Relaxed point defects in B4C (Cm)

Each is one defect in a periodic cell, named by the atoms that it adds and removes. Nearby atoms may have rearranged, and its site needn't be the most stable one. Unless it was free, the lattice is the bulk crystal's, which may come from another functional.

One interstitial Li atom (B96C24Li, charge -1), loosely relaxed in r2SCAN:
121
Lattice="-4.8624 0 8.8413 -8.7532 -5.5942 -0.0008 8.7532 -5.5942 0.0008" pbc="T T T"
B -4.379 -8.386 0.023
C -2.652 -8.386 0.003
B 0.013 -5.613 0.015
B 5.3 -6.942 0.443
B 0.88 -9.749 0.526
B 0.892 -7.036 0.54
B -3.506 -4.232 0.502
B 0.874 -4.156 0.517
B 5.242 -4.231 0.55
B 0.892 -1.431 0.508
B -3.52 -6.941 0.552
B 3.851 -7.437 1.319
B -6.364 -6.49 1.348
B 2.403 -6.473 1.347
B -6.366 -4.689 1.347
B -1.986 -3.712 1.306
B -1.952 -1.894 1.259
B -0.576 -10.275 1.422
B -2.02 -9.297 1.374
B -2.012 -7.481 1.376
B -0.562 -6.513 1.449
B -0.565 -4.696 1.424
B 2.382 -4.681 1.351
B -4.944 -3.673 1.395
B -0.551 -0.906 1.396
B -4.953 -7.476 1.452
B 3.799 -3.698 1.451
B 5.41 -6.91 2.154
B -3.438 -4.193 2.248
B 0.944 -9.765 2.274
B 0.964 -7.017 2.285
B -3.467 -6.935 2.321
B 0.938 -4.167 2.27
B 5.272 -4.248 2.324
B 0.942 -1.424 2.256
B -2.51 -2.756 2.686
B -4.333 -2.661 2.738
B -2.572 -8.39 2.806
B -6.951 -5.607 2.792
B 1.825 -5.57 2.812
B -4.367 -8.389 2.927
B -8.743 -5.601 2.878
B 0.028 -5.599 2.9
C 1.11 -8.395 3.111
C 5.341 -5.643 3.101
C 1.07 -2.79 3.102
C -3.39 -5.538 3.165
B -0.23 -8.402 3.597
B -0.27 -2.802 3.567
B 3.978 -6.121 3.681
B -4.723 -5.387 3.808
C -1.589 -8.402 4.074
C -6.087 -5.68 4.1
C 2.69 -5.482 4.127
C -1.612 -2.801 4.063
C -4.973 -2.098 4.093
B -6.826 -8.383 4.442
C -5.084 -8.387 4.413
C -9.469 -5.607 4.368
B -2.426 -5.609 4.435
C -0.696 -5.607 4.393
B 6.266 -5.62 4.392
Li -3.46 -3.464 4.356
B -6.627 -2.785 4.356
B -1.571 -9.777 4.918
B -1.546 -7.051 4.943
B 2.813 -4.189 4.936
B -1.555 -1.427 4.935
B -5.954 -6.982 4.963
B 2.694 -6.813 4.95
B -5.884 -4.349 4.993
B -1.53 -4.185 4.962
B -8.794 -4.705 5.718
B -4.401 -1.965 5.687
B -3.012 -10.292 5.839
B -4.431 -9.295 5.766
B -4.433 -7.498 5.777
B -8.799 -6.503 5.761
B -0.035 -6.519 5.765
B -0.032 -4.707 5.768
B -7.326 -3.739 5.793
B -7.386 -7.495 5.879
B 1.387 -7.519 5.851
B -2.982 -6.533 5.868
B -4.47 -3.924 5.92
B 1.377 -3.702 5.871
B -3.001 -0.926 5.869
B -2.973 -4.757 5.953
B -1.48 -9.78 6.661
B -5.874 -6.993 6.716
B -1.467 -7.036 6.69
B -5.907 -4.292 6.748
B -1.458 -4.187 6.715
B 2.894 -4.225 6.693
B -5.846 -1.395 6.668
B -1.477 -1.428 6.688
B -4.988 -8.401 7.222
B -9.358 -5.594 7.193
B -0.581 -5.606 7.209
B -4.976 -2.842 7.175
B -11.15 -5.594 7.313
B -6.766 -2.825 7.296
B -6.79 -8.406 7.35
B -2.365 -5.627 7.357
C -1.348 -8.415 7.487
C 3.053 -5.614 7.505
C -1.346 -2.802 7.527
C -5.752 -5.662 7.581
B -2.688 -8.404 7.979
B -7.089 -5.609 8.03
B 1.712 -5.571 7.963
B -2.696 -2.795 7.985
C -4.02 -8.388 8.504
C -8.439 -5.594 8.499
C 0.378 -5.562 8.474
C -4.036 -2.792 8.484
B -0.465 -8.389 8.788
B -13.597 -5.591 8.825
C -11.868 -5.588 8.811
C -3.119 -5.592 8.828
C -7.488 -2.806 8.761

One interstitial Li atom (B96C24Li, charge -3), loosely relaxed in r2SCAN:
121
Lattice="-4.8624 0 8.8413 -8.7532 -5.5942 -0.0008 8.7532 -5.5942 0.0008" pbc="T T T"
B -4.35 -8.386 0
B -4.38 -2.8 0.001
B 0.872 -9.748 0.538
B 0.877 -7.041 0.534
B -3.464 -6.949 0.533
B 5.241 -6.949 0.522
B -3.501 -4.222 0.518
B 0.856 -4.157 0.469
B 5.292 -4.232 0.528
Li 2.409 -2.792 0.495
B 0.861 -1.428 0.466
B -6.355 -6.46 1.344
B 2.39 -4.723 1.332
B -1.995 -3.7 1.337
B -1.986 -1.907 1.326
B -0.568 -10.29 1.439
B -1.964 -9.298 1.364
B -1.965 -7.495 1.356
B 3.813 -7.482 1.438
B -0.56 -6.499 1.439
B 2.375 -6.513 1.357
B -6.379 -4.668 1.353
B -0.563 -4.678 1.415
B -4.951 -3.694 1.44
B -0.563 -0.923 1.421
B -4.885 -7.447 1.463
B 3.871 -3.728 1.462
B 0.947 -4.167 2.25
B -3.399 -9.817 2.291
B 0.93 -9.75 2.302
B -3.4 -6.964 2.295
B 0.931 -7.033 2.297
B 5.334 -6.974 2.276
B -3.41 -4.222 2.273
B 0.944 -1.421 2.258
B -2.497 -8.392 2.812
B -6.928 -5.596 2.79
B 1.809 -5.589 2.786
B -2.549 -2.793 2.785
B -4.306 -8.392 2.926
B -8.735 -5.586 2.898
B 0.015 -5.587 2.896
B -4.344 -2.809 2.907
C 1.032 -8.383 3.115
C -3.284 -5.58 3.104
C 5.447 -5.604 3.113
C 1.095 -2.798 3.083
B -0.273 -2.748 3.501
B -4.61 -5.64 3.648
B 4.103 -5.606 3.59
C -1.617 -8.394 4.109
B -0.132 -8.415 4.064
C -5.98 -5.605 4.082
C 2.76 -5.586 4.078
C -1.593 -2.79 4.067
C -5.068 -8.408 4.401
B 1.97 -8.388 4.374
C -9.484 -5.616 4.378
B -2.437 -5.595 4.441
C -0.705 -5.546 4.384
C -5.025 -2.792 4.406
B 1.94 -2.794 4.421
B -2.451 -11.183 4.452
B -5.93 -6.961 4.944
B 2.778 -6.962 4.935
B -5.971 -4.231 4.937
B -1.532 -4.152 4.928
B 2.824 -4.224 4.942
B -1.526 -1.428 4.938
B -1.581 -9.729 4.959
B -1.564 -7.051 4.955
B -0.074 -6.529 5.73
B -8.819 -4.662 5.711
B -4.411 -9.294 5.773
B -4.417 -7.479 5.76
B 1.336 -7.493 5.805
B -8.789 -6.492 5.777
B -3.01 -6.478 5.849
B -0.036 -4.708 5.767
B -7.432 -3.685 5.789
B -4.425 -3.685 5.787
B -4.413 -1.914 5.792
B -3.007 -10.29 5.858
B -7.384 -7.484 5.852
B -2.988 -4.62 5.901
B 1.377 -3.714 5.859
B -2.99 -0.974 5.913
B -1.498 -9.771 6.708
B -5.855 -6.974 6.692
B -1.496 -7.015 6.709
B 2.902 -6.959 6.669
B -5.846 -4.222 6.673
B 2.893 -4.214 6.695
B -1.476 -4.144 6.706
B -1.467 -1.446 6.71
B -4.97 -8.392 7.21
B -9.338 -5.606 7.198
B -0.601 -5.584 7.199
B -5.076 -2.797 7.222
B -6.767 -8.381 7.321
B -11.132 -5.586 7.34
B -2.394 -5.619 7.328
B -6.841 -2.796 7.287
B -2.857 -2.8 7.359
C -1.352 -8.386 7.525
C -5.717 -5.595 7.509
C 3.024 -5.588 7.511
C -1.344 -2.794 7.546
B 1.666 -5.57 7.949
B -7.054 -5.579 7.993
B -2.668 -8.449 8.083
C -4.038 -2.8 8.404
C -4.041 -8.396 8.512
C -8.392 -5.59 8.501
C 0.34 -5.592 8.501
B -4.871 -11.172 8.839
C -7.494 -8.391 8.817
C -11.876 -5.601 8.816
B -4.848 -5.61 8.831
C -3.114 -5.607 8.811
C -7.506 -2.779 8.803

One interstitial Li atom (B96C24Li, charge -2, atomic moments summing to 0.6 μB), loosely relaxed in r2SCAN:
121
Lattice="-4.8624 0 8.8413 -8.7532 -5.5942 -0.0008 8.7532 -5.5942 0.0008" pbc="T T T"
B -4.381 -8.385 0.024
C -2.652 -8.381 0.003
B 0.011 -5.612 0.009
B 5.302 -6.944 0.437
B 0.881 -9.752 0.529
B 0.896 -7.034 0.539
B -3.509 -4.232 0.505
B 0.88 -4.156 0.512
B 5.249 -4.227 0.546
B 0.894 -1.432 0.51
B -3.516 -6.938 0.554
B 3.853 -7.435 1.315
B 2.405 -6.474 1.347
B -1.982 -3.709 1.3
B -1.949 -1.895 1.258
B -0.576 -10.274 1.42
B -2.015 -9.288 1.374
B -2.01 -7.473 1.382
B -6.363 -6.49 1.352
B -0.558 -6.51 1.445
B -6.364 -4.69 1.354
B -0.562 -4.695 1.418
B 2.385 -4.683 1.352
B -4.942 -3.668 1.397
B -0.55 -0.905 1.395
B -4.951 -7.475 1.452
B 3.804 -3.698 1.451
B 5.421 -6.904 2.148
B 0.941 -9.766 2.275
B 0.968 -7.021 2.283
B -3.474 -6.925 2.33
B -3.435 -4.186 2.25
B 0.94 -4.171 2.267
B 5.285 -4.24 2.318
B 0.943 -1.424 2.257
B -2.507 -2.754 2.681
B -4.333 -2.643 2.74
B -2.564 -8.383 2.81
B -6.953 -5.61 2.799
B 1.833 -5.572 2.814
B -4.364 -8.387 2.927
B -8.747 -5.6 2.879
B 0.03 -5.604 2.896
C 1.108 -8.396 3.098
C 5.359 -5.627 3.087
C 1.072 -2.794 3.1
C -3.415 -5.524 3.174
B -0.269 -2.811 3.56
B -0.2 -8.423 3.678
B 4.011 -6.108 3.691
B -4.75 -5.306 3.842
C -1.588 -8.407 4.085
C -6.1 -5.697 4.112
C 2.7 -5.49 4.13
C -1.609 -2.802 4.061
C -4.916 -2.042 4.083
B -6.626 -2.803 4.344
C -5.083 -8.39 4.416
C -9.47 -5.61 4.374
B -2.439 -5.603 4.435
C -0.698 -5.609 4.389
B 6.266 -5.622 4.392
Li -3.463 -3.442 4.357
B 1.926 -2.797 4.445
B -1.576 -9.782 4.927
B -1.559 -7.053 4.945
B 2.668 -6.838 4.945
B 2.812 -4.197 4.938
B -1.552 -1.429 4.935
B -5.961 -6.99 4.963
B -5.898 -4.321 4.958
B -1.53 -4.188 4.958
B -8.797 -4.711 5.737
B -4.384 -1.99 5.684
B -3.016 -10.301 5.841
B -4.433 -9.299 5.768
B -4.436 -7.501 5.778
B 1.371 -7.543 5.819
B -8.802 -6.508 5.771
B -0.037 -6.526 5.753
B -0.034 -4.712 5.765
B -7.362 -3.747 5.818
B -7.389 -7.503 5.882
B -2.987 -6.53 5.871
B -4.449 -3.885 5.929
B 1.376 -3.709 5.873
B -3.003 -0.941 5.874
B -2.98 -4.749 5.96
B -5.829 -1.399 6.648
B -1.488 -9.787 6.667
B -5.876 -6.997 6.714
B -1.47 -7.037 6.689
B -5.893 -4.292 6.725
B -1.455 -4.189 6.71
B 2.893 -4.229 6.696
B -1.48 -1.434 6.691
B -4.991 -8.404 7.223
B -9.367 -5.604 7.202
B -0.582 -5.61 7.205
B -5.011 -2.84 7.199
B -11.153 -5.602 7.317
B -6.777 -2.848 7.294
B -6.792 -8.408 7.351
B -2.366 -5.628 7.354
C -1.351 -8.417 7.488
C 3.06 -5.621 7.501
C -1.349 -2.808 7.529
C -5.751 -5.661 7.57
B 1.716 -5.586 7.946
B -2.688 -8.4 7.986
B -7.094 -5.58 7.997
B -2.712 -2.79 7.956
C -4.022 -8.39 8.505
C -8.436 -5.595 8.501
C 0.384 -5.561 8.467
C -4.043 -2.79 8.487
B -0.463 -8.389 8.788
B -13.597 -5.593 8.824
C -11.866 -5.592 8.815
C -3.119 -5.588 8.824
C -7.484 -2.816 8.758

One interstitial Li atom (B252C63Li, charge +1), relaxed in r2SCAN:
316
Lattice="1.4597 0 13.2627 -10.6987 -8.3913 -4.4219 10.6987 -8.3913 4.4219" pbc="T T T"
B -8.306 -9.214 -3.087
B -8.32 -7.453 -3.074
B -5.359 -9.759 -2.15
B -5.377 -7.014 -2.15
B -4.489 -11.189 -1.634
B -8.884 -8.363 -1.626
B -4.501 -5.594 -1.633
B -6.282 -11.188 -1.518
B -6.297 -5.589 -1.519
C -5.246 -8.391 -1.324
B -2.222 -5.6 -0.855
B -2.207 -11.188 -0.845
B -6.586 -8.375 -0.837
C -3.549 -11.188 -0.343
C -7.931 -8.385 -0.345
C -3.555 -5.594 -0.34
B -0.018 -16.755 -0.008
C -2.646 -13.983 -0.029
B -4.377 -8.391 -0.001
C -2.646 -8.395 -0.029
B -0.018 -5.621 -0.007
C -2.645 -2.798 -0.027
B 0.869 -15.326 0.518
B 0.871 -12.62 0.522
B -3.505 -12.548 0.521
B -3.506 -9.829 0.522
B 0.873 -9.757 0.521
B -7.882 -9.748 0.517
B 0.867 -7.051 0.518
B -7.882 -7.024 0.523
B -3.505 -6.956 0.521
B -3.507 -4.234 0.522
B 0.85 -4.206 0.504
B 0.849 -1.389 0.505
B -2.001 -14.877 1.34
B -1.996 -13.081 1.341
B 2.382 -12.088 1.342
B -6.372 -10.287 1.336
B 2.383 -10.289 1.341
B -1.997 -9.297 1.341
B -2 -7.5 1.339
B -6.371 -6.494 1.34
B 2.378 -6.532 1.348
B 2.393 -4.772 1.334
B -1.998 -3.699 1.34
B -1.998 -1.895 1.34
B -0.579 -15.853 1.429
B -0.573 -12.096 1.43
B -0.573 -10.28 1.43
B -4.95 -9.301 1.429
B -4.95 -7.482 1.43
B -0.579 -6.524 1.429
B -0.589 -4.707 1.427
Li 2.082 -2.797 1.407
B -0.589 -0.887 1.427
B 0.937 -15.338 2.274
B -3.433 -12.561 2.27
B 0.943 -12.606 2.271
B 5.325 -12.56 2.271
B -7.809 -9.765 2.266
B -3.435 -9.815 2.271
B 0.945 -9.77 2.27
B 5.324 -9.816 2.272
B -7.809 -7.015 2.271
B -3.432 -6.97 2.27
B 0.936 -7.038 2.275
B 5.323 -6.971 2.27
B -3.432 -4.22 2.272
B 0.911 -4.221 2.282
B 5.339 -4.226 2.273
B 0.91 -1.373 2.283
B -2.559 -13.983 2.788
B 1.821 -11.189 2.788
B -2.559 -8.394 2.788
B 6.198 -8.393 2.789
B 1.815 -5.623 2.796
B -2.556 -2.797 2.787
B 0.022 -11.188 2.9
B -4.355 -8.391 2.9
B 4.401 -8.395 2.903
B 0.009 -5.618 2.906
C 1.069 -13.975 3.103
C -3.305 -11.188 3.097
C 5.452 -11.188 3.099
C -7.68 -8.392 3.094
C 1.069 -8.402 3.103
C -3.303 -5.596 3.096
C 5.452 -5.595 3.098
C 1.065 -2.797 3.086
B -0.273 -13.969 3.582
B -4.647 -11.188 3.572
B 4.108 -11.188 3.574
B -9.023 -8.386 3.57
B -0.273 -8.408 3.582
B 8.477 -8.385 3.567
B -4.646 -5.594 3.572
B 4.113 -5.61 3.585
B -0.281 -2.797 3.57
C -1.613 -13.984 4.08
C -5.988 -11.188 4.076
C 2.769 -11.188 4.079
C -1.613 -8.393 4.08
C 7.143 -8.391 4.081
C -5.984 -5.594 4.078
C 2.768 -5.6 4.077
C -1.61 -2.797 4.082
B 1.944 -13.98 4.42
C 3.677 -13.982 4.394
B -2.433 -11.188 4.417
C -0.7 -11.189 4.392
B 6.32 -11.188 4.42
B -6.81 -8.39 4.415
C -5.077 -8.392 4.391
B 1.944 -8.396 4.42
C 3.678 -8.396 4.394
B -2.436 -5.595 4.419
C -0.704 -5.602 4.396
B 6.322 -5.593 4.42
B 1.943 -2.796 4.42
C 3.678 -2.798 4.389
B -1.561 -12.623 4.942
B 2.819 -12.546 4.944
B -5.936 -9.826 4.937
B -1.559 -9.754 4.941
B 2.818 -9.831 4.945
B 7.193 -9.752 4.943
B -5.936 -6.954 4.939
B -1.563 -7.034 4.944
B 2.819 -6.962 4.944
B 7.192 -7.03 4.944
B -1.56 -4.161 4.944
B 2.815 -4.237 4.939
B -0.049 -15.879 5.762
B 4.328 -13.084 5.763
B -3.003 -12.097 5.85
B -0.049 -12.089 5.76
B -3.003 -10.279 5.85
B -0.048 -10.289 5.76
B -4.424 -9.29 5.758
B 4.328 -9.293 5.763
B -7.38 -7.48 5.849
B -4.426 -7.49 5.761
B 4.328 -7.493 5.762
B -0.049 -6.499 5.763
B -0.05 -4.697 5.761
B 1.37 -3.707 5.847
B 4.326 -3.699 5.758
B 1.37 -1.886 5.847
B -0.051 -0.898 5.761
B 1.373 -14.891 5.852
B 1.375 -13.073 5.853
B 5.75 -12.097 5.853
B 5.751 -10.279 5.853
B -7.38 -9.299 5.851
B 1.374 -9.303 5.853
B 1.373 -7.485 5.852
B -3.004 -6.504 5.852
B 5.748 -6.502 5.851
B -3.004 -4.685 5.853
B 5.749 -4.684 5.851
B -1.485 -12.611 6.69
B 2.893 -12.562 6.693
B -5.861 -9.808 6.686
B -1.484 -9.766 6.689
B 2.892 -9.815 6.694
B 7.268 -9.764 6.693
B -5.861 -6.965 6.689
B -1.486 -7.018 6.692
B 2.891 -6.97 6.691
B 7.265 -7.015 6.692
B -1.484 -4.172 6.692
B 2.889 -4.221 6.688
B 3.767 -13.985 7.209
B -0.608 -11.189 7.207
B -4.987 -8.389 7.208
B 3.767 -8.392 7.209
B -0.61 -5.596 7.209
B 3.764 -2.798 7.205
B 1.97 -13.983 7.323
B -2.402 -11.188 7.316
B 6.345 -11.188 7.324
B -6.784 -8.382 7.318
B 1.97 -8.392 7.323
B 10.708 -8.367 7.328
B -2.407 -5.594 7.323
B 6.344 -5.593 7.321
B 1.968 -2.797 7.319
C -1.352 -13.984 7.516
C -5.716 -11.188 7.509
C 3.022 -11.188 7.519
C -1.352 -8.393 7.516
C 7.396 -8.39 7.518
C -5.732 -5.593 7.517
C 3.019 -5.593 7.516
C -1.352 -2.797 7.518
B 1.679 -11.188 7.993
B -2.695 -8.382 7.984
B 6.052 -8.392 7.994
B 1.676 -5.599 7.992
C 0.339 -11.189 8.497
C -4.033 -8.387 8.495
C 4.714 -8.392 8.5
C 0.338 -5.594 8.501
B -0.485 -13.984 8.838
C 1.247 -13.986 8.814
B -4.849 -11.188 8.829
C -3.118 -11.189 8.81
B 3.891 -11.188 8.84
C 5.624 -11.189 8.815
C -7.512 -8.367 8.809
B -0.485 -8.392 8.838
C 1.247 -8.393 8.814
B 8.262 -8.389 8.841
C 9.995 -8.385 8.818
B -4.861 -5.589 8.837
C -3.129 -5.594 8.815
B 3.888 -5.594 8.837
C 5.621 -5.596 8.813
B -0.484 -2.796 8.84
C 1.25 -2.798 8.816
B 0.386 -15.421 9.363
B -3.968 -12.63 9.352
B 4.763 -12.624 9.364
B 0.39 -12.548 9.36
B 0.388 -9.829 9.361
B 4.765 -9.753 9.363
B 9.137 -9.824 9.367
B -3.967 -9.747 9.351
B -3.99 -7.027 9.363
B 0.387 -6.957 9.362
B 4.761 -7.032 9.362
B 9.137 -6.952 9.365
B -3.986 -4.155 9.362
B 0.387 -4.235 9.365
B 4.764 -4.16 9.359
B 0.389 -1.36 9.364
B 1.896 -14.884 10.182
B 1.898 -13.083 10.18
B -2.468 -12.089 10.18
B 6.273 -12.089 10.183
B -2.468 -10.288 10.179
B 6.274 -10.288 10.183
B 1.897 -9.294 10.18
B 1.896 -7.493 10.181
B -2.48 -6.495 10.183
B 6.272 -6.496 10.183
B -2.478 -4.693 10.184
B 6.275 -4.696 10.179
B 1.896 -3.699 10.186
B 1.897 -1.896 10.185
B -1.058 -14.892 10.271
B -1.051 -13.076 10.27
B 3.32 -12.097 10.273
B 3.32 -10.279 10.273
B -5.385 -10.246 10.265
B -1.052 -9.3 10.27
B 7.694 -9.3 10.274
B -1.057 -7.484 10.271
B 7.695 -7.481 10.274
B -5.431 -6.49 10.272
B 3.317 -6.505 10.271
B 3.319 -4.685 10.273
B -1.056 -3.706 10.274
B -1.055 -1.887 10.274
B 0.458 -15.403 11.11
B 0.462 -12.561 11.109
B 4.837 -12.609 11.113
B 0.461 -9.816 11.111
B 4.838 -9.767 11.112
B 9.213 -9.813 11.115
B 0.459 -6.974 11.109
B 4.836 -7.021 11.111
B 9.214 -6.968 11.113
B 0.461 -4.222 11.116
B 4.839 -4.177 11.107
B 0.462 -1.372 11.115
B 1.335 -13.981 11.627
B 5.713 -11.189 11.63
B 1.335 -8.396 11.627
B 10.089 -8.39 11.631
B 5.712 -5.597 11.63
B 1.332 -2.798 11.634
B -0.462 -13.982 11.742
B 3.915 -11.188 11.744
B -0.461 -8.394 11.742
B 8.292 -8.39 11.745
B 3.915 -5.603 11.74
B -0.464 -2.796 11.747
C 0.592 -11.188 11.937
C 4.967 -8.392 11.939
C 0.583 -5.6 11.935
B 3.614 -2.797 12.3
B 3.622 -13.97 12.408
B 8.001 -11.188 12.413
B 3.622 -8.406 12.408
B 8.004 -5.604 12.406
C 2.284 -13.976 12.916
C 6.663 -11.189 12.92
C 2.284 -8.4 12.916
C 11.037 -8.391 12.923
C 6.665 -5.599 12.917
C 2.31 -2.797 12.93
C 3.192 -11.189 13.236
C 7.57 -8.394 13.236
C 3.187 -5.619 13.231
B 1.458 -11.188 13.26
B 5.837 -8.395 13.26
B 6.711 -9.83 13.785
B 6.71 -6.959 13.784
B 8.22 -9.293 14.606
B 8.22 -7.491 14.604
B 5.267 -13.07 14.693
B 5.267 -9.306 14.693
B 5.268 -7.495 14.694
B 5.313 -3.74 14.686
C 11.282 -8.385 16.357
